Relaxed structures from a DFT study of a free-standing (100) film of 6 cation layers cut from antipolar orthorhombic (Pbca) HfO2; indexed on a 10.0 × 5.2 × 5.0 Å cell, with 1 HF taken up on each face per 26 Å² cell

They can include metastable forms, forms that only their symmetry keeps from distorting, and reference structures, such as a clean host or a free molecule. Many lattices were held, and may come from another functional. Learned potentials proposed many of the starting structures, and made any amorphous part.

A film (2 F, 2 H, 12 Hf and 24 O atoms), relaxed in r2SCAN+rVV10:
40
Lattice="5.0416 0 0 0 5.2154 0 0 0 29.6" pbc="T T F"
F 1.564 0.89 6.992
H 1.707 2.646 7.032
O 2.096 3.295 7.638
O 4.611 4.215 7.683
Hf 1.192 4.961 8.532
Hf 3.778 2.85 8.799
O 0.013 1.351 9.497
O 2.521 1.206 9.593
O 2.53 3.94 10.018
O 0.016 3.863 10.152
Hf 3.803 0.189 10.957
Hf 1.299 2.386 10.966
O 0.641 0.66 11.902
O 3.19 1.968 11.896
O 0.68 3.244 12.734
O 3.172 4.566 12.701
Hf 1.291 5.026 13.647
Hf 3.818 2.797 13.656
O 5.037 1.243 14.566
O 2.515 1.366 14.564
O 2.538 3.858 15.036
O 0.016 3.98 15.034
Hf 1.234 2.427 15.945
Hf 3.761 0.198 15.953
O 1.88 0.658 16.9
O 4.372 1.98 16.867
O 1.861 3.256 17.704
O 4.411 4.564 17.699
Hf 3.753 2.838 18.635
Hf 1.249 5.034 18.644
O 5.036 1.361 19.449
O 2.521 1.284 19.583
O 2.531 4.018 20.006
O 5.039 3.874 20.105
Hf 1.274 2.374 20.801
Hf 3.859 0.263 21.068
O 0.441 1.008 21.917
O 2.956 1.931 21.961
H 3.343 2.578 22.57
F 3.477 4.338 22.608

A film (2 F, 2 H, 12 Hf and 24 O atoms), relaxed in r2SCAN+rVV10:
40
Lattice="5.0416 0 0 0 5.2154 0 0 0 29.6" pbc="T T F"
F 3.503 1.655 7.013
H 3.297 5.119 6.997
O 0.349 3.699 7.616
O 2.867 4.466 7.572
Hf 3.864 2.866 8.504
Hf 1.26 4.977 8.785
O 0.047 1.356 9.48
O 2.561 1.266 9.603
O 2.527 3.878 9.992
O 5.036 3.917 10.124
Hf 3.801 0.219 10.953
Hf 1.303 2.421 10.958
O 0.639 0.674 11.885
O 3.168 1.968 11.926
O 0.665 3.27 12.721
O 3.157 4.575 12.682
Hf 1.289 5.047 13.641
Hf 3.812 2.816 13.653
O 5.035 1.264 14.558
O 2.512 1.382 14.569
O 2.536 3.879 15.029
O 0.017 4.003 15.031
Hf 1.234 2.446 15.943
Hf 3.761 0.217 15.95
O 1.881 0.678 16.9
O 4.374 1.999 16.862
O 1.864 3.276 17.7
O 4.413 4.582 17.697
Hf 3.754 2.856 18.632
Hf 1.25 5.053 18.641
O 5.038 1.38 19.446
O 2.523 1.303 19.58
O 2.533 4.036 20.003
O 5.041 3.892 20.102
Hf 1.276 2.393 20.799
Hf 3.861 0.282 21.065
O 0.442 1.027 21.915
O 2.958 1.949 21.959
H 3.347 2.599 22.565
F 3.481 4.355 22.603

A film (2 F, 2 H, 12 Hf and 24 O atoms), relaxed in r2SCAN+rVV10:
40
Lattice="5.0416 0 0 0 5.2154 0 0 0 30.1" pbc="T T F"
F 1.532 0.877 7.024
H 1.684 2.627 7.066
O 2.077 3.279 7.668
O 4.591 4.195 7.712
Hf 1.17 4.943 8.562
Hf 3.757 2.832 8.83
O 5.033 1.333 9.529
O 2.5 1.187 9.621
O 2.51 3.923 10.048
O 5.038 3.847 10.181
Hf 3.782 0.172 10.987
Hf 1.278 2.369 10.995
O 0.618 0.646 11.939
O 3.172 1.953 11.921
O 3.152 4.552 12.732
O 0.662 3.231 12.761
Hf 3.803 2.778 13.679
Hf 1.271 5.01 13.684
O 5.017 1.23 14.614
O 2.498 1.356 14.591
O 2.524 3.838 15.061
O 5.04 3.95 15.064
Hf 3.738 0.157 15.985
Hf 1.232 2.402 15.983
O 1.854 0.642 16.92
O 4.433 1.919 16.97
O 1.905 3.279 17.726
O 4.367 4.563 17.705
Hf 3.699 2.717 18.658
Hf 1.198 4.981 18.684
O 2.481 1.25 19.541
O 5.013 1.164 19.816
O 5.025 3.685 19.843
O 2.485 3.895 20.262
Hf 3.763 0.118 21.094
Hf 1.195 2.373 21.056
O 2.41 1.158 22.061
O 0.108 4.062 22.188
F 4.888 1.461 22.319
H 0.347 4.349 23.076
